Relaxed crystal structures

MgCu2Ag (P4mm), relaxed in r2SCAN:
{"group": "P4mm", "cell": {"a": 3.06, "c": 6.269}, "sites": [["Mg", "1a", 0, 0, 0], ["Cu", "1a", 0, 0, 0.4503], ["Cu", "1b", 0.5, 0.5, 0.2589], ["Ag", "1b", 0.5, 0.5, 0.7046]]}

MgCu2Ag (Fm-3m), relaxed in r2SCAN:
{"group": "Fm-3m", "cell": {"a": 6.15}, "sites": [["Mg", "4a", 0, 0, 0], ["Ag", "4b", 0.5, 0.5, 0.5], ["Cu", "8c", 0.25, 0.25, 0.25]]}

CuAg (Pm-3m), relaxed in r2SCAN:
{"group": "Pm-3m", "cell": {"a": 3.064}, "sites": [["Cu", "1a", 0, 0, 0], ["Ag", "1b", 0.5, 0.5, 0.5]]}

MgCu2Ag (P3m1), relaxed in r2SCAN:
{"group": "P3m1", "cell": {"a": 4.964, "c": 8.471}, "sites": [["Ag", "1a", 0, 0, 0], ["Ag", "1a", 0, 0, 0.5013], ["Ag", "1b", "1/3", "2/3", 0.066], ["Mg", "1b", "1/3", "2/3", 0.4203], ["Mg", "1c", "2/3", "1/3", 0.5708], ["Mg", "1c", "2/3", "1/3", 0.9451], ["Cu", "3d", 0.8282, 0.1718, 0.2512], ["Cu", "3d", 0.1723, 0.8277, 0.7503]]}

MgCu2Ag (P4mm), relaxed in r2SCAN:
{"group": "P4mm", "cell": {"a": 3.461, "c": 95.565}, "sites": [["Mg", "1a", 0, 0, 0], ["Mg", "1a", 0, 0, 0.0328], ["Mg", "1a", 0, 0, 0.0658], ["Mg", "1a", 0, 0, 0.0986], ["Mg", "1a", 0, 0, 0.1314], ["Mg", "1a", 0, 0, 0.1643], ["Mg", "1a", 0, 0, 0.1971], ["Mg", "1a", 0, 0, 0.23], ["Mg", "1a", 0, 0, 0.2629], ["Mg", "1a", 0, 0, 0.2957], ["Mg", "1a", 0, 0, 0.3286], ["Mg", "1a", 0, 0, 0.3614], ["Mg", "1a", 0, 0, 0.3943], ["Mg", "1a", 0, 0, 0.4272], ["Mg", "1a", 0, 0, 0.46], ["Mg", "1a", 0, 0, 0.4929], ["Mg", "1a", 0, 0, 0.5257], ["Mg", "1a", 0, 0, 0.5585], ["Mg", "1a", 0, 0, 0.5916], ["Ag", "1b", 0.5, 0.5, 0.0168], ["Ag", "1b", 0.5, 0.5, 0.0494], ["Ag", "1b", 0.5, 0.5, 0.0821], ["Ag", "1b", 0.5, 0.5, 0.115], ["Ag", "1b", 0.5, 0.5, 0.1479], ["Ag", "1b", 0.5, 0.5, 0.1807], ["Ag", "1b", 0.5, 0.5, 0.2136], ["Ag", "1b", 0.5, 0.5, 0.2464], ["Ag", "1b", 0.5, 0.5, 0.2793], ["Ag", "1b", 0.5, 0.5, 0.3122], ["Ag", "1b", 0.5, 0.5, 0.345], ["Ag", "1b", 0.5, 0.5, 0.3779], ["Ag", "1b", 0.5, 0.5, 0.4108], ["Ag", "1b", 0.5, 0.5, 0.4436], ["Ag", "1b", 0.5, 0.5, 0.4764], ["Ag", "1b", 0.5, 0.5, 0.5093], ["Ag", "1b", 0.5, 0.5, 0.5422], ["Ag", "1b", 0.5, 0.5, 0.5749], ["Ag", "1b", 0.5, 0.5, 0.6057], ["Cu", "2c", 0.5, 0, 0.6267], ["Cu", "2c", 0.5, 0, 0.6657], ["Cu", "2c", 0.5, 0, 0.7047], ["Cu", "2c", 0.5, 0, 0.7437], ["Cu", "2c", 0.5, 0, 0.7828], ["Cu", "2c", 0.5, 0, 0.8218], ["Cu", "2c", 0.5, 0, 0.8608], ["Cu", "2c", 0.5, 0, 0.8998], ["Cu", "2c", 0.5, 0, 0.9389], ["Cu", "2c", 0.5, 0, 0.9779], ["Cu", "1a", 0, 0, 0.6462], ["Cu", "1b", 0.5, 0.5, 0.6461], ["Cu", "1a", 0, 0, 0.6852], ["Cu", "1b", 0.5, 0.5, 0.6852], ["Cu", "1a", 0, 0, 0.7242], ["Cu", "1b", 0.5, 0.5, 0.7242], ["Cu", "1a", 0, 0, 0.7633], ["Cu", "1b", 0.5, 0.5, 0.7632], ["Cu", "1a", 0, 0, 0.8023], ["Cu", "1b", 0.5, 0.5, 0.8023], ["Cu", "1a", 0, 0, 0.8413], ["Cu", "1b", 0.5, 0.5, 0.8413], ["Cu", "1a", 0, 0, 0.8804], ["Cu", "1b", 0.5, 0.5, 0.8803], ["Cu", "1a", 0, 0, 0.9194], ["Cu", "1b", 0.5, 0.5, 0.9193], ["Cu", "1a", 0, 0, 0.9585], ["Cu", "1b", 0.5, 0.5, 0.9583]]}

MgCu2Ag (P3), relaxed in r2SCAN:
{"group": "P3", "cell": {"a": 4.954, "c": 50.452}, "sites": [["Cu", "3d", 0.499, 0.5016, 0], ["Cu", "3d", 0.8333, 0.1667, 0.0787], ["Cu", "3d", 0.1667, 0.8333, 0.1578], ["Cu", "3d", 0.5, 0.5, 0.2369], ["Cu", "3d", 0.8334, 0.1667, 0.3159], ["Cu", "3d", 0.1667, 0.8333, 0.3949], ["Cu", "3d", 0.5, 0.5, 0.474], ["Cu", "3d", 0.8334, 0.1668, 0.5531], ["Cu", "3d", 0.1688, 0.8301, 0.6318], ["Cu", "1c", "2/3", "1/3", 0.0392], ["Cu", "1a", 0, 0, 0.1183], ["Cu", "1b", "1/3", "2/3", 0.1974], ["Cu", "1c", "2/3", "1/3", 0.2764], ["Cu", "1a", 0, 0, 0.3554], ["Cu", "1b", "1/3", "2/3", 0.4345], ["Cu", "1c", "2/3", "1/3", 0.5136], ["Cu", "1a", 0, 0, 0.5927], ["Cu", "1b", "1/3", "2/3", 0.6738], ["Mg", "1a", 0, 0, 0.9668], ["Mg", "1a", 0, 0, 0.0288], ["Mg", "1b", "1/3", "2/3", 0.0488], ["Mg", "1b", "1/3", "2/3", 0.1084], ["Mg", "1c", "2/3", "1/3", 0.1281], ["Mg", "1c", "2/3", "1/3", 0.1876], ["Mg", "1a", 0, 0, 0.2072], ["Mg", "1a", 0, 0, 0.2666], ["Mg", "1b", "1/3", "2/3", 0.2862], ["Mg", "1b", "1/3", "2/3", 0.3456], ["Mg", "1c", "2/3", "1/3", 0.3653], ["Mg", "1c", "2/3", "1/3", 0.4247], ["Mg", "1a", 0, 0, 0.4443], ["Mg", "1a", 0, 0, 0.5037], ["Mg", "1b", "1/3", "2/3", 0.5234], ["Mg", "1b", "1/3", "2/3", 0.5829], ["Mg", "1c", "2/3", "1/3", 0.603], ["Mg", "1c", "2/3", "1/3", 0.6652], ["Ag", "1a", 0, 0, 0.6752], ["Ag", "3d", 0.3414, 0, 0.7186], ["Ag", "3d", 0.6672, 0.0006, 0.7662], ["Ag", "1a", 0, 0, 0.8136], ["Ag", "1b", "1/3", "2/3", 0.8138], ["Ag", "1c", "2/3", "1/3", 0.8138], ["Ag", "3d", 0.3328, 0, 0.8612], ["Ag", "3d", 0.6705, -0.0004, 0.9088], ["Ag", "1c", "2/3", "1/3", 0.9546], ["Ag", "1b", "1/3", "2/3", 0.9547]]}

MgCu2Ag (P3), relaxed in r2SCAN:
{"group": "P3", "cell": {"a": 4.973, "c": 55.537}, "sites": [["Cu", "3d", 0.4972, 0.5028, 0], ["Cu", "3d", 0.8332, 0.1668, 0.0716], ["Cu", "3d", 0.1666, 0.8333, 0.1433], ["Cu", "3d", 0.5, 0.5001, 0.2148], ["Cu", "3d", 0.8334, 0.1667, 0.2864], ["Cu", "3d", 0.1667, 0.8333, 0.358], ["Cu", "3d", 0.5, 0.5, 0.4296], ["Cu", "3d", 0.8342, 0.1649, 0.5009], ["Cu", "1c", "2/3", "1/3", 0.0356], ["Cu", "1a", 0, 0, 0.1074], ["Cu", "1b", "1/3", "2/3", 0.179], ["Cu", "1c", "2/3", "1/3", 0.2506], ["Cu", "1a", 0, 0, 0.3222], ["Cu", "1b", "1/3", "2/3", 0.3938], ["Cu", "1c", "2/3", "1/3", 0.4654], ["Mg", "1a", 0, 0, 0.973], ["Mg", "1a", 0, 0, 0.0268], ["Mg", "1b", "1/3", "2/3", 0.0447], ["Mg", "1b", "1/3", "2/3", 0.0986], ["Mg", "1c", "2/3", "1/3", 0.1163], ["Mg", "1c", "2/3", "1/3", 0.1702], ["Mg", "1a", 0, 0, 0.1879], ["Mg", "1a", 0, 0, 0.2418], ["Mg", "1b", "1/3", "2/3", 0.2595], ["Mg", "1b", "1/3", "2/3", 0.3133], ["Mg", "1c", "2/3", "1/3", 0.3311], ["Mg", "1c", "2/3", "1/3", 0.3849], ["Mg", "1a", 0, 0, 0.4027], ["Mg", "1a", 0, 0, 0.4567], ["Mg", "1b", "1/3", "2/3", 0.4749], ["Mg", "1b", "1/3", "2/3", 0.5314], ["Ag", "1a", 0, 0, 0.5419], ["Ag", "1c", "2/3", "1/3", 0.5421], ["Ag", "3d", 0.3326, -0.0043, 0.5835], ["Ag", "3d", 0.6661, -0.0008, 0.6268], ["Mg", "1a", 0, 0, 0.6698], ["Ag", "1b", "1/3", "2/3", 0.67], ["Ag", "1c", "2/3", "1/3", 0.6697], ["Ag", "3d", 0.334, 0.0008, 0.7129], ["Ag", "1a", 0, 0, 0.756], ["Mg", "1b", "1/3", "2/3", 0.7561], ["Ag", "1c", "2/3", "1/3", 0.7561], ["Ag", "3d", 0.6693, 0.0031, 0.7993], ["Mg", "1a", 0, 0, 0.8433], ["Ag", "1b", "1/3", "2/3", 0.8409], ["Ag", "1c", "2/3", "1/3", 0.8437], ["Cu", "1b", "1/3", "2/3", 0.886], ["Cu", "3d", 0.8338, 0.1663, 0.8852], ["Cu", "1a", 0, 0, 0.9241], ["Cu", "3d", 0.4984, 0.5015, 0.9229], ["Cu", "1b", "1/3", "2/3", 0.9612], ["Mg", "1c", "2/3", "1/3", 0.9608]]}

MgCu2Ag (P3), relaxed in r2SCAN:
{"group": "P3", "cell": {"a": 4.937, "c": 17.011}, "sites": [["Cu", "3d", 0.4983, 0.5012, 0], ["Cu", "3d", 0.8334, 0.1667, 0.2343], ["Cu", "3d", 0.169, 0.83, 0.4684], ["Cu", "1c", "2/3", "1/3", 0.1166], ["Cu", "1a", 0, 0, 0.3522], ["Cu", "1b", "1/3", "2/3", 0.5938], ["Mg", "1a", 0, 0, 0.903], ["Mg", "1a", 0, 0, 0.0858], ["Mg", "1b", "1/3", "2/3", 0.1458], ["Mg", "1b", "1/3", "2/3", 0.3223], ["Mg", "1c", "2/3", "1/3", 0.3827], ["Mg", "1c", "2/3", "1/3", 0.5674], ["Ag", "1a", 0, 0, 0.597], ["Ag", "3d", 0.337, -0.0002, 0.7271], ["Ag", "1b", "1/3", "2/3", 0.8649], ["Ag", "1c", "2/3", "1/3", 0.8648]]}

MgCu2Ag (R-3), relaxed in r2SCAN:
{"group": "R-3", "cell": {"a": 4.947, "c": 101.734}, "sites": [["Mg", "3a", 0, 0, 0], ["Mg", "3b", 0, 0, 0.5], ["Mg", "6c", 0, 0, 0.0334], ["Mg", "6c", 0, 0, 0.2599], ["Mg", "6c", 0, 0, 0.2894], ["Mg", "6c", 0, 0, 0.4169], ["Mg", "6c", 0, 0, 0.4478], ["Cu", "6c", 0, 0, 0.0782], ["Cu", "6c", 0, 0, 0.3334], ["Cu", "6c", 0, 0, 0.3723], ["Cu", "18f", 0.0001, 0.5001, 0.7253], ["Cu", "18f", 0.0029, 0.5011, 0.431], ["Cu", "18f", 0.0033, 0.5016, 0.9804], ["Ag", "6c", 0, 0, 0.1202], ["Ag", "6c", 0, 0, 0.1668], ["Ag", "6c", 0, 0, 0.2131], ["Ag", "18f", 0.0005, 0.3305, 0.5236]]}
